Relaxed structures from a DFT study of interstitial Na at the antiphase boundary on (110) in InAs (F-43m)

They can include metastable forms and reference structures, such as a clean host or a free molecule. Learned potentials proposed many of the starting structures, and made any amorphous part.

A guest at one site (As64In64Na, charge +1), relaxed in r2SCAN:
129
Lattice="8.6396 -6.1091 0 8.6396 6.1091 0 0 0 34.6394" pbc="T T T"
In 6.471 -2.796 1.043
In 10.8 -2.777 1.045
As 8.628 -1.271 0.969
As 12.972 -1.271 0.969
As 4.328 -1.243 1.001
In 6.489 3.313 1.043
In 10.8 3.362 0.973
As 8.632 4.866 1.001
In 8.599 0.235 3.117
In 13.001 0.234 3.117
As 10.8 1.707 3.056
In 8.653 -5.824 3.15
As 6.483 -4.305 3.233
As 10.8 -4.29 3.225
In 4.307 0.285 3.15
As 6.477 1.804 3.233
In 10.8 3.224 5.13
In 6.467 -2.699 5.342
As 4.279 -1.218 5.332
As 8.652 -1.225 5.312
As 12.948 -1.225 5.312
In 6.494 3.41 5.341
As 8.682 4.892 5.332
In 10.8 -2.776 5.397
As 10.8 -4.424 7.546
As 6.368 -4.288 7.527
As 10.8 1.729 7.493
As 6.593 1.821 7.527
In 8.441 -5.862 7.612
Na 2.16 -1.38 7.568
In 8.667 0.129 7.583
In 12.933 0.13 7.583
In 4.519 0.247 7.611
As 10.8 -3.266 9.714
As 6.5 -3.245 9.745
In 8.66 -1.667 9.678
In 12.94 -1.666 9.678
In 4.395 -1.631 9.739
As 6.46 2.864 9.745
As 10.8 2.873 9.717
In 8.565 4.477 9.74
As 8.647 -0.301 11.936
As 12.953 -0.301 11.936
In 2.16 1.24 11.878
In 6.493 1.218 11.89
In 10.8 1.221 11.892
In 15.107 1.218 11.89
As 4.319 -0.276 11.979
As 8.641 5.833 11.979
As 6.482 -3.326 14.021
As 10.8 -3.327 14.024
As 6.479 2.783 14.021
As 10.8 2.784 14.022
In 4.323 -1.81 14.129
In 8.643 -1.804 14.112
In 12.957 -1.805 14.112
In 8.638 4.3 14.129
In 2.16 1.248 16.192
In 6.479 1.249 16.191
In 10.8 1.244 16.189
In 15.12 1.249 16.191
As 4.32 -0.274 16.26
As 8.638 -0.275 16.25
As 12.962 -0.276 16.25
As 8.64 5.835 16.26
As 6.48 -3.332 18.341
As 10.8 -3.331 18.341
As 6.48 2.777 18.341
As 10.8 2.776 18.338
In 4.32 -1.811 18.421
In 8.64 -1.81 18.415
In 12.96 -1.81 18.415
In 8.64 4.298 18.421
In 2.16 1.239 20.488
In 6.48 1.238 20.488
In 10.8 1.237 20.484
In 15.12 1.238 20.488
As 4.32 -0.282 20.575
As 8.64 -0.283 20.571
As 12.96 -0.283 20.571
As 8.64 5.827 20.575
As 6.48 -3.358 22.639
As 10.8 -3.358 22.639
As 6.48 2.751 22.639
As 10.8 2.751 22.635
In 4.32 -1.845 22.726
In 8.64 -1.845 22.723
In 12.96 -1.845 22.723
In 8.64 4.264 22.726
As 8.64 -0.198 24.849
As 12.96 -0.198 24.849
As 4.321 -0.197 24.851
In 2.161 1.376 24.897
In 6.481 1.376 24.896
In 10.8 1.375 24.891
In 15.119 1.376 24.896
As 8.64 5.912 24.851
In 6.479 -2.911 26.971
In 10.8 -2.911 26.972
As 4.32 -1.336 27.022
As 8.639 -1.338 27.019
As 12.96 -1.338 27.019
In 6.481 3.198 26.971
In 10.8 3.201 26.962
As 8.639 4.773 27.022
In 8.639 -5.797 29.147
In 4.322 0.312 29.147
In 8.64 0.31 29.142
In 12.96 0.31 29.142
As 6.479 -4.284 29.232
As 10.8 -4.286 29.231
As 6.482 1.825 29.232
As 10.8 1.824 29.218
As 8.642 -1.254 31.295
As 12.958 -1.254 31.295
As 4.32 -1.246 31.305
As 8.64 4.863 31.305
In 6.478 -2.769 31.38
In 10.8 -2.777 31.383
In 6.482 3.34 31.38
In 10.8 3.34 31.361
In 8.638 0.273 33.448
In 12.962 0.273 33.448
In 8.638 -5.83 33.463
As 6.476 -4.311 33.528
As 10.8 -4.31 33.538
In 4.322 0.279 33.463
As 6.484 1.798 33.528
As 10.8 1.795 33.501

A guest at one site (As64In64Na, charge +1), relaxed in r2SCAN:
129
Lattice="8.6396 -6.1091 0 8.6396 6.1091 0 0 0 34.6394" pbc="T T T"
In 6.479 -2.768 1.021
In 10.799 -2.767 1.021
As 4.317 -1.252 0.974
As 12.961 -1.252 0.974
As 8.638 -1.245 0.986
In 6.482 3.335 1.045
In 10.796 3.335 1.045
As 8.639 4.861 0.979
In 8.639 -5.831 3.118
In 4.325 0.281 3.103
In 8.639 0.3 3.111
In 12.951 0.282 3.103
As 6.476 -4.314 3.179
As 10.802 -4.313 3.179
As 6.476 1.809 3.224
As 10.801 1.81 3.223
In 6.398 -2.759 5.296
In 10.881 -2.761 5.297
As 4.292 -1.201 5.288
As 8.64 -1.219 5.297
As 12.986 -1.201 5.288
As 8.64 4.871 5.277
In 6.483 3.36 5.37
In 10.796 3.358 5.371
As 10.867 -4.45 7.521
As 6.41 -4.448 7.52
Na 8.64 -2.897 7.477
As 10.804 1.749 7.536
As 6.474 1.751 7.535
In 8.638 -6.073 7.573
In 4.398 0.078 7.596
In 12.882 0.078 7.596
In 8.638 0.209 7.609
As 6.504 -3.257 9.719
As 10.775 -3.255 9.718
In 4.336 -1.695 9.706
In 12.945 -1.695 9.706
As 6.473 2.854 9.729
As 10.806 2.856 9.728
In 8.639 4.418 9.719
In 8.638 -1.491 9.899
As 4.313 -0.306 11.948
As 12.966 -0.306 11.948
In 2.153 1.214 11.866
In 15.127 1.212 11.867
In 6.435 1.251 11.896
In 10.845 1.253 11.895
As 8.641 5.802 11.956
As 8.641 -0.2 12.113
As 6.472 -3.341 14.016
As 10.807 -3.342 14.017
As 6.47 2.791 14.041
As 10.81 2.79 14.041
In 4.327 -1.798 14.129
In 12.952 -1.798 14.129
In 8.641 4.298 14.124
In 8.64 -1.849 14.183
In 2.162 1.243 16.193
In 6.48 1.248 16.202
In 10.799 1.247 16.203
In 15.118 1.244 16.193
As 4.324 -0.274 16.267
As 8.64 -0.277 16.285
As 12.956 -0.274 16.267
As 8.64 5.832 16.259
As 6.481 -3.335 18.344
As 10.799 -3.335 18.344
In 4.322 -1.814 18.427
In 8.64 -1.813 18.444
In 12.958 -1.814 18.427
As 6.481 2.778 18.351
As 10.798 2.779 18.351
In 8.64 4.302 18.426
In 2.161 1.238 20.492
In 6.479 1.239 20.496
In 10.8 1.239 20.496
In 15.118 1.237 20.492
As 4.321 -0.283 20.58
As 8.64 -0.28 20.591
As 12.958 -0.283 20.58
As 8.64 5.828 20.58
As 6.479 -3.357 22.642
As 10.8 -3.357 22.642
As 6.479 2.753 22.645
As 10.8 2.753 22.646
In 4.32 -1.843 22.731
In 8.639 -1.846 22.737
In 12.959 -1.843 22.731
In 8.639 4.265 22.73
As 4.319 -0.193 24.855
As 8.639 -0.194 24.858
As 12.959 -0.193 24.855
In 2.159 1.379 24.899
In 6.479 1.379 24.902
In 10.799 1.379 24.902
In 15.119 1.379 24.899
As 8.639 5.915 24.854
In 6.48 -2.905 26.972
In 10.798 -2.905 26.972
As 4.319 -1.333 27.024
As 8.639 -1.332 27.028
As 12.958 -1.333 27.024
In 6.479 3.203 26.975
In 10.799 3.203 26.975
As 8.639 4.776 27.024
In 8.638 -5.792 29.145
In 4.318 0.318 29.145
In 8.638 0.319 29.149
In 12.958 0.318 29.145
As 6.479 -4.279 29.23
As 10.798 -4.279 29.23
As 6.478 1.831 29.235
As 10.799 1.831 29.235
As 4.319 -1.243 31.298
As 8.638 -1.241 31.303
As 12.958 -1.243 31.298
As 8.638 4.864 31.298
In 6.479 -2.763 31.376
In 10.798 -2.763 31.376
In 6.478 3.345 31.383
In 10.799 3.344 31.384
In 8.638 -5.827 33.449
In 4.318 0.286 33.45
In 12.958 0.286 33.45
As 6.48 -4.303 33.521
As 10.796 -4.304 33.521
In 8.638 0.288 33.456
As 6.478 1.808 33.535
As 10.799 1.808 33.535

A guest at one site (As64In64Na, charge +1), relaxed in r2SCAN:
129
Lattice="8.6396 -6.1091 0 8.6396 6.1091 0 0 0 34.6394" pbc="T T T"
As 8.64 -1.187 1.009
As 4.442 -1.125 1.008
As 12.838 -1.124 1.008
Na 8.64 1.826 1.035
As 8.64 4.871 1.01
In 6.517 -2.766 1.081
In 10.763 -2.766 1.081
In 6.298 3.496 1.082
In 10.982 3.496 1.082
In 8.64 -5.819 3.174
In 4.34 0.346 3.206
In 12.94 0.345 3.206
As 6.515 1.853 3.241
As 10.765 1.853 3.241
As 6.486 -4.276 3.251
As 10.795 -4.276 3.251
In 8.64 0.16 3.371
As 4.317 -1.202 5.331
As 12.962 -1.203 5.331
As 8.64 4.918 5.342
In 6.439 -2.766 5.441
In 10.841 -2.767 5.441
In 6.491 3.395 5.423
In 10.789 3.394 5.424
As 8.64 -1.3 5.478
As 6.475 1.742 7.547
As 10.806 1.742 7.547
In 8.64 -5.954 7.621
As 6.469 -4.395 7.567
As 10.811 -4.395 7.567
In 4.332 0.14 7.619
In 12.948 0.14 7.619
In 8.64 0.189 7.679
As 6.48 -3.249 9.734
As 10.8 -3.249 9.734
In 4.325 -1.673 9.701
In 8.64 -1.677 9.717
In 12.955 -1.673 9.701
As 6.478 2.868 9.728
As 10.802 2.868 9.728
In 8.64 4.44 9.696
As 4.321 -0.296 11.947
As 12.959 -0.296 11.947
In 2.159 1.215 11.872
In 6.48 1.219 11.867
In 10.8 1.219 11.867
In 15.121 1.215 11.872
As 8.64 5.81 11.948
As 8.64 -0.295 11.959
As 6.48 -3.332 14.013
As 10.8 -3.332 14.013
As 6.479 2.778 14.011
As 10.8 2.778 14.011
In 4.321 -1.811 14.105
In 8.64 -1.812 14.114
In 12.959 -1.811 14.105
In 8.64 4.296 14.107
As 4.32 -0.276 16.245
As 8.64 -0.273 16.249
As 12.959 -0.276 16.245
In 2.16 1.246 16.176
In 6.479 1.248 16.175
In 10.801 1.248 16.175
In 15.119 1.246 16.176
As 8.64 5.833 16.245
As 6.48 -3.33 18.33
As 10.799 -3.33 18.33
As 6.48 2.78 18.33
As 10.8 2.78 18.33
In 4.321 -1.807 18.402
In 8.64 -1.807 18.404
In 12.959 -1.807 18.402
In 8.64 4.302 18.403
In 2.16 1.244 20.472
In 6.479 1.245 20.473
In 10.8 1.245 20.473
In 15.119 1.244 20.472
As 4.32 -0.276 20.562
As 8.64 -0.274 20.561
As 12.959 -0.276 20.562
As 8.64 5.833 20.563
As 6.48 -3.349 22.627
As 10.8 -3.349 22.627
As 6.479 2.761 22.629
As 10.801 2.761 22.629
In 4.321 -1.834 22.708
In 8.64 -1.837 22.702
In 12.959 -1.834 22.708
In 8.64 4.272 22.707
As 4.32 -0.184 24.84
As 8.64 -0.185 24.83
As 12.96 -0.184 24.84
As 8.64 5.919 24.842
In 2.157 1.385 24.878
In 6.481 1.389 24.881
In 10.799 1.389 24.881
In 15.123 1.385 24.878
In 6.48 -2.897 26.951
In 10.799 -2.897 26.951
As 4.322 -1.325 27.01
As 8.64 -1.319 27.001
As 12.958 -1.325 27.01
In 6.48 3.212 26.96
In 10.799 3.212 26.96
As 8.64 4.788 27.017
In 8.64 -5.773 29.129
In 4.327 0.32 29.126
In 12.953 0.32 29.126
In 8.64 0.36 29.088
As 6.47 -4.272 29.217
As 10.81 -4.272 29.217
As 6.474 1.855 29.237
As 10.806 1.855 29.237
As 8.64 -1.305 31.181
As 4.319 -1.218 31.305
As 12.961 -1.218 31.305
As 8.64 4.903 31.298
In 6.447 -2.783 31.375
In 10.833 -2.783 31.375
In 6.49 3.375 31.384
In 10.79 3.375 31.384
In 8.64 0.187 33.288
In 4.336 0.341 33.436
In 12.945 0.34 33.436
In 8.64 -5.82 33.472
As 6.486 -4.278 33.553
As 10.794 -4.278 33.553
As 6.505 1.855 33.557
As 10.775 1.855 33.556

A guest at one site (As64In64Na, charge +1), relaxed in r2SCAN:
129
Lattice="8.6396 -6.1091 0 8.6396 6.1091 0 0 0 34.6394" pbc="T T T"
As 4.318 -1.247 1.023
As 8.638 -1.246 1.02
As 12.958 -1.247 1.023
As 8.638 4.861 1.023
In 6.478 -2.768 1.103
In 10.798 -2.768 1.103
In 6.478 3.34 1.097
In 10.798 3.34 1.097
In 8.638 -5.818 3.17
In 4.318 0.292 3.17
In 8.638 0.293 3.167
In 12.958 0.292 3.17
As 6.478 -4.296 3.257
As 10.798 -4.296 3.257
As 6.478 1.813 3.253
As 10.798 1.813 3.253
As 4.319 -1.22 5.321
As 8.638 -1.221 5.317
As 12.958 -1.22 5.321
As 8.638 4.888 5.321
In 6.478 -2.734 5.408
In 10.798 -2.734 5.408
In 6.478 3.376 5.405
In 10.798 3.376 5.405
As 6.478 -4.382 7.533
As 10.799 -4.382 7.533
As 6.479 1.728 7.531
As 10.799 1.728 7.531
In 8.639 -5.955 7.579
In 4.319 0.154 7.578
In 8.639 0.155 7.573
In 12.958 0.154 7.578
In 8.639 -1.671 9.644
As 6.479 -3.243 9.704
As 10.799 -3.243 9.704
In 4.32 -1.668 9.653
In 12.958 -1.668 9.653
As 6.479 2.868 9.701
As 10.799 2.868 9.701
In 8.639 4.441 9.654
In 2.161 1.217 11.829
In 6.48 1.219 11.824
In 10.8 1.219 11.824
In 15.118 1.217 11.829
As 4.321 -0.296 11.914
As 8.64 -0.294 11.9
As 12.958 -0.296 11.914
As 8.64 5.815 11.913
As 6.48 -3.334 13.986
As 10.8 -3.334 13.986
In 8.64 -1.811 14.042
As 6.482 2.783 13.977
As 10.798 2.783 13.977
In 4.322 -1.811 14.061
In 12.958 -1.811 14.061
In 8.64 4.306 14.064
In 2.162 1.249 16.144
In 15.118 1.249 16.145
In 6.478 1.256 16.129
In 10.803 1.256 16.129
As 4.325 -0.27 16.21
As 8.64 -0.266 16.183
As 12.956 -0.27 16.21
As 8.64 5.838 16.219
As 6.472 -3.338 18.322
As 10.808 -3.338 18.323
In 8.64 -1.834 18.294
As 6.469 2.799 18.29
As 10.812 2.799 18.29
In 4.329 -1.786 18.363
In 12.951 -1.786 18.363
In 8.64 4.306 18.366
As 8.64 -0.179 20.378
In 6.439 1.293 20.437
In 10.842 1.293 20.438
In 2.148 1.242 20.471
In 15.133 1.242 20.471
As 8.64 5.818 20.546
As 4.317 -0.277 20.554
As 12.963 -0.277 20.554
In 8.64 -1.698 22.45
As 6.491 2.752 22.633
As 10.789 2.752 22.633
As 6.522 -3.365 22.653
As 10.759 -3.365 22.653
In 4.334 -1.882 22.663
In 12.946 -1.882 22.663
In 8.64 4.303 22.717
As 4.433 -0.293 24.848
As 12.846 -0.293 24.848
As 8.639 -0.203 24.815
Na 8.64 -3.201 24.89
In 2.358 1.28 24.933
In 14.921 1.28 24.933
In 6.508 1.398 24.904
In 10.771 1.398 24.904
As 8.64 5.951 24.867
As 8.639 -1.345 27.039
In 6.5 3.195 26.999
In 10.778 3.194 26.999
As 8.639 4.795 27.036
In 6.404 -2.95 27.06
In 10.874 -2.95 27.061
As 4.299 -1.337 27.066
As 12.979 -1.337 27.066
In 8.638 -5.82 29.199
In 4.331 0.309 29.21
In 8.638 0.309 29.214
In 12.945 0.309 29.21
As 6.479 -4.304 29.3
As 10.797 -4.304 29.301
As 6.484 1.83 29.258
As 10.792 1.83 29.258
As 4.317 -1.253 31.343
As 8.638 -1.255 31.343
As 12.959 -1.253 31.343
As 8.638 4.856 31.345
In 6.476 -2.77 31.45
In 6.481 3.334 31.433
In 10.795 3.334 31.433
In 10.8 -2.77 31.45
In 8.638 -5.828 33.513
In 4.317 0.281 33.512
In 8.638 0.285 33.51
In 12.958 0.281 33.512
As 6.479 -4.305 33.581
As 10.797 -4.305 33.581
As 6.477 1.806 33.571
As 10.799 1.805 33.571

A guest at one site (As64In64Na, charge +1), relaxed in r2SCAN:
129
Lattice="8.6396 -6.1091 0 8.6396 6.1091 0 0 0 34.6394" pbc="T T T"
As 4.316 -1.251 0.978
As 12.963 -1.251 0.978
As 8.639 -1.25 0.986
In 6.479 3.335 1.041
In 10.799 3.335 1.041
As 8.639 4.859 0.96
In 6.477 -2.77 1.051
In 10.801 -2.77 1.051
In 8.64 -5.787 3.061
In 4.312 0.272 3.116
In 8.64 0.284 3.12
In 12.967 0.272 3.116
As 6.473 -4.294 3.228
As 10.806 -4.293 3.228
As 6.47 1.792 3.203
As 10.809 1.792 3.203
As 8.639 4.784 5.132
As 4.326 -1.221 5.296
As 8.639 -1.219 5.289
As 12.952 -1.221 5.297
In 6.435 3.33 5.348
In 10.843 3.33 5.349
In 6.487 -2.74 5.378
In 10.791 -2.74 5.378
In 8.64 6.074 7.347
As 6.504 -4.379 7.527
As 10.775 -4.379 7.527
In 4.305 0.167 7.539
In 8.64 0.165 7.525
In 12.975 0.167 7.539
As 6.472 1.728 7.516
As 10.807 1.728 7.516
In 4.241 -1.605 9.65
In 13.037 -1.605 9.65
In 8.639 4.373 9.635
As 6.41 -3.187 9.725
As 10.867 -3.187 9.724
In 8.639 -1.563 9.671
As 6.474 2.832 9.709
As 10.803 2.832 9.709
Na 8.639 -4.74 9.767
In 2.241 1.232 11.949
In 6.483 1.222 11.874
In 10.795 1.222 11.874
In 15.038 1.232 11.949
As 8.639 5.8 11.948
As 4.347 -0.325 11.957
As 8.639 -0.291 11.968
As 12.932 -0.326 11.957
As 6.476 2.771 14.021
As 10.802 2.771 14.021
As 6.476 -3.324 14.066
As 10.802 -3.324 14.066
In 4.312 -1.81 14.141
In 8.639 -1.806 14.127
In 12.966 -1.81 14.141
In 8.639 4.281 14.134
In 2.16 1.239 16.223
In 6.482 1.245 16.199
In 10.796 1.245 16.198
In 15.119 1.239 16.223
As 4.321 -0.277 16.271
As 8.639 -0.281 16.265
As 12.957 -0.277 16.271
As 8.639 5.826 16.259
As 6.478 2.772 18.348
As 10.799 2.772 18.348
As 6.481 -3.335 18.362
As 10.797 -3.335 18.362
In 4.319 -1.815 18.434
In 8.639 -1.812 18.434
In 12.958 -1.815 18.434
In 8.639 4.292 18.428
In 2.159 1.233 20.508
In 6.478 1.236 20.499
In 10.799 1.236 20.499
In 15.119 1.233 20.508
As 4.319 -0.286 20.585
As 8.639 -0.284 20.585
As 12.959 -0.286 20.585
As 8.639 5.821 20.58
As 6.479 2.749 22.648
As 10.799 2.749 22.648
As 6.48 -3.359 22.653
As 10.798 -3.359 22.653
In 4.319 -1.847 22.739
In 8.639 -1.846 22.738
In 12.959 -1.847 22.739
In 8.639 4.261 22.735
As 4.319 -0.196 24.859
As 8.639 -0.196 24.859
As 12.959 -0.196 24.859
In 2.159 1.377 24.911
In 6.479 1.377 24.908
In 10.799 1.377 24.908
In 15.119 1.377 24.911
As 8.639 5.913 24.856
In 6.479 -2.907 26.984
In 10.799 -2.907 26.984
As 4.319 -1.335 27.029
As 8.639 -1.335 27.029
As 12.959 -1.335 27.029
In 6.479 3.202 26.981
In 10.799 3.201 26.981
As 8.639 4.774 27.026
In 8.639 -5.792 29.147
As 6.479 -4.28 29.241
As 10.799 -4.28 29.241
In 4.319 0.316 29.153
In 8.639 0.316 29.153
In 12.96 0.316 29.153
As 6.479 1.828 29.238
As 10.799 1.828 29.238
As 4.319 -1.245 31.304
As 8.639 -1.246 31.304
As 12.96 -1.245 31.304
As 8.639 4.863 31.293
In 6.479 -2.764 31.391
In 10.8 -2.764 31.391
In 6.479 3.343 31.387
In 10.799 3.343 31.387
In 8.639 -5.823 33.441
As 6.48 -4.3 33.539
As 10.799 -4.301 33.539
In 4.318 0.287 33.457
In 8.639 0.281 33.459
In 12.961 0.287 33.457
As 6.481 1.804 33.533
As 10.798 1.804 33.533

A guest at one site (As64In64Na, charge +1), relaxed in r2SCAN:
129
Lattice="8.6396 -6.1091 0 8.6396 6.1091 0 0 0 34.6394" pbc="T T T"
As 4.319 -1.244 1.005
As 8.639 -1.243 1.004
As 12.959 -1.244 1.005
As 8.639 4.865 1.004
In 6.479 -2.765 1.077
In 10.799 -2.765 1.077
In 6.479 3.344 1.077
In 10.799 3.344 1.077
In 8.639 -5.817 3.144
In 4.319 0.292 3.145
In 8.639 0.292 3.145
In 12.959 0.292 3.145
As 6.479 -4.297 3.235
As 10.799 -4.297 3.236
As 6.479 1.812 3.236
As 10.799 1.812 3.236
As 4.319 -1.224 5.299
As 8.639 -1.224 5.3
As 12.959 -1.224 5.299
As 8.639 4.884 5.297
In 6.479 -2.737 5.379
In 10.799 -2.737 5.379
In 6.479 3.371 5.38
In 10.799 3.371 5.38
In 8.639 -5.959 7.546
As 6.479 -4.387 7.51
As 10.799 -4.387 7.51
As 6.479 1.721 7.512
As 10.799 1.721 7.512
In 4.319 0.149 7.55
In 8.639 0.149 7.55
In 12.959 0.149 7.55
In 4.317 -1.678 9.623
In 8.639 -1.674 9.626
In 12.961 -1.678 9.623
In 8.639 4.431 9.617
As 6.48 -3.249 9.681
As 10.799 -3.249 9.681
As 6.48 2.856 9.684
As 10.798 2.856 9.684
In 2.163 1.206 11.791
In 6.478 1.201 11.796
In 10.8 1.201 11.796
In 15.115 1.206 11.791
As 4.318 -0.31 11.892
As 8.639 -0.311 11.898
As 12.961 -0.31 11.892
As 8.639 5.806 11.882
As 6.478 -3.336 13.948
As 10.8 -3.336 13.948
In 4.316 -1.818 14.038
In 8.639 -1.816 14.049
In 12.963 -1.818 14.038
As 6.468 2.751 13.965
As 10.81 2.751 13.965
In 8.639 4.245 13.984
In 2.21 1.246 16.084
In 6.48 1.244 16.131
In 10.798 1.244 16.131
In 15.068 1.246 16.084
As 4.334 -0.3 16.205
As 8.639 -0.276 16.2
As 12.944 -0.3 16.205
As 8.639 5.771 16.158
As 6.426 -3.305 18.325
As 10.852 -3.305 18.325
As 6.465 2.736 18.323
As 10.813 2.736 18.323
Na 8.639 -4.876 18.362
In 4.263 -1.765 18.397
In 13.015 -1.765 18.397
In 8.639 -1.721 18.396
In 8.639 4.208 18.391
In 6.482 1.246 20.503
In 10.796 1.246 20.503
As 4.342 -0.303 20.593
As 8.639 -0.275 20.594
As 12.937 -0.303 20.593
In 2.225 1.252 20.56
In 15.053 1.253 20.56
As 8.639 5.79 20.611
As 6.478 -3.348 22.689
As 10.8 -3.348 22.689
As 6.473 2.743 22.661
As 10.805 2.743 22.661
In 4.313 -1.841 22.771
In 8.639 -1.834 22.755
In 12.964 -1.841 22.771
In 8.639 4.237 22.796
As 4.32 -0.19 24.882
As 8.639 -0.191 24.875
As 12.959 -0.19 24.882
In 6.48 1.384 24.939
In 10.799 1.384 24.939
As 8.639 5.918 24.882
In 2.161 1.381 24.953
In 15.118 1.381 24.953
In 6.481 -2.899 27.021
In 10.797 -2.898 27.022
As 8.639 -1.325 27.049
In 6.479 3.207 27.015
In 10.8 3.207 27.015
As 4.319 -1.329 27.052
As 12.959 -1.329 27.052
As 8.639 4.779 27.053
In 8.639 -5.789 29.188
In 4.319 0.32 29.188
In 8.639 0.321 29.187
In 12.959 0.32 29.188
As 6.48 -4.276 29.267
As 10.799 -4.276 29.267
As 6.479 1.833 29.264
As 10.8 1.833 29.264
As 4.319 -1.241 31.328
As 8.639 -1.241 31.328
As 12.959 -1.241 31.328
As 8.639 4.867 31.328
In 6.48 -2.76 31.423
In 10.799 -2.76 31.423
In 6.479 3.348 31.421
In 10.799 3.348 31.421
In 8.639 -5.819 33.49
In 4.319 0.29 33.49
In 8.639 0.29 33.49
In 12.959 0.29 33.49
As 6.479 -4.298 33.56
As 10.799 -4.298 33.56
As 6.479 1.812 33.559
As 10.799 1.812 33.559

A guest at one site (As64In64Na, charge +1), relaxed in r2SCAN:
129
Lattice="8.6396 -6.1091 0 8.6396 6.1091 0 0 0 34.6394" pbc="T T T"
Na 8.64 -4.294 1.029
As 8.639 -1.25 1.004
As 4.198 -1.136 1.002
As 13.081 -1.136 1.002
As 8.639 4.91 1.004
In 6.297 -2.626 1.076
In 10.982 -2.625 1.076
In 6.516 3.332 1.075
In 10.762 3.332 1.075
As 6.514 -4.267 3.235
As 10.764 -4.268 3.235
In 4.3 0.334 3.2
In 8.639 0.279 3.168
In 12.979 0.334 3.201
As 6.484 1.821 3.245
As 10.794 1.821 3.245
In 8.639 -5.961 3.366
As 4.322 -1.214 5.325
As 8.639 -1.203 5.336
As 12.956 -1.214 5.325
In 6.491 -2.727 5.418
In 10.788 -2.727 5.418
In 6.438 3.331 5.436
In 10.841 3.331 5.435
As 8.639 4.797 5.471
As 6.474 -4.379 7.542
As 10.804 -4.379 7.542
In 4.307 0.129 7.613
In 8.639 0.143 7.615
In 12.97 0.129 7.613
As 6.469 1.702 7.561
As 10.809 1.703 7.561
In 8.639 -5.933 7.673
As 6.477 -3.253 9.722
As 10.801 -3.253 9.722
In 4.315 -1.684 9.694
In 8.639 -1.681 9.691
In 12.963 -1.684 9.694
As 6.478 2.849 9.728
As 10.8 2.849 9.729
In 8.639 4.42 9.711
As 4.319 -0.308 11.941
As 8.639 -0.311 11.942
As 12.96 -0.308 11.941
In 2.16 1.207 11.861
In 6.48 1.203 11.866
In 10.798 1.203 11.867
In 15.118 1.207 11.861
As 8.639 5.803 11.953
As 6.478 -3.343 14.005
As 10.8 -3.343 14.005
As 6.479 2.765 14.007
As 10.799 2.765 14.007
In 4.319 -1.823 14.099
In 8.639 -1.824 14.1
In 12.959 -1.823 14.099
In 8.639 4.285 14.107
As 4.319 -0.287 16.238
As 8.639 -0.287 16.239
As 12.959 -0.287 16.238
In 2.16 1.236 16.169
In 6.479 1.235 16.17
In 10.799 1.235 16.17
In 15.118 1.236 16.169
As 8.639 5.824 16.242
As 6.479 -3.341 18.324
As 10.799 -3.341 18.324
As 6.479 2.768 18.324
As 10.799 2.768 18.324
In 4.319 -1.819 18.396
In 8.639 -1.819 18.396
In 12.959 -1.819 18.396
In 8.639 4.29 18.397
In 2.16 1.233 20.467
In 6.479 1.232 20.466
In 10.799 1.232 20.466
In 15.118 1.233 20.467
As 4.319 -0.288 20.556
As 8.639 -0.288 20.557
As 12.959 -0.288 20.556
As 8.639 5.823 20.555
As 6.478 -3.36 22.622
As 10.8 -3.36 22.623
As 6.479 2.748 22.621
As 10.799 2.748 22.621
In 4.318 -1.847 22.701
In 8.639 -1.848 22.701
In 12.96 -1.847 22.701
In 8.639 4.261 22.696
As 4.319 -0.196 24.834
As 8.639 -0.201 24.836
As 12.959 -0.196 24.834
As 8.639 5.913 24.824
In 2.159 1.377 24.875
In 6.481 1.374 24.872
In 10.797 1.374 24.872
In 15.119 1.377 24.875
In 6.479 3.2 26.945
In 10.799 3.2 26.945
In 6.479 -2.909 26.954
In 10.799 -2.909 26.954
As 4.318 -1.336 27.004
As 8.639 -1.334 27.011
As 12.961 -1.336 27.004
As 8.639 4.777 26.995
In 8.639 -5.762 29.082
In 4.313 0.309 29.121
In 8.639 0.324 29.123
In 12.965 0.309 29.121
As 6.474 -4.266 29.232
As 10.805 -4.266 29.232
As 6.47 1.826 29.211
As 10.809 1.826 29.211
As 8.639 4.793 31.176
As 4.32 -1.23 31.299
As 8.639 -1.218 31.293
As 12.958 -1.23 31.299
In 6.49 -2.746 31.378
In 10.788 -2.746 31.378
In 6.446 3.315 31.37
In 10.832 3.314 31.369
In 8.639 -5.934 33.282
In 4.304 0.329 33.43
In 12.974 0.329 33.43
In 8.639 0.278 33.467
As 6.485 1.82 33.547
As 10.793 1.82 33.547
As 6.504 -4.266 33.55
As 10.774 -4.266 33.551
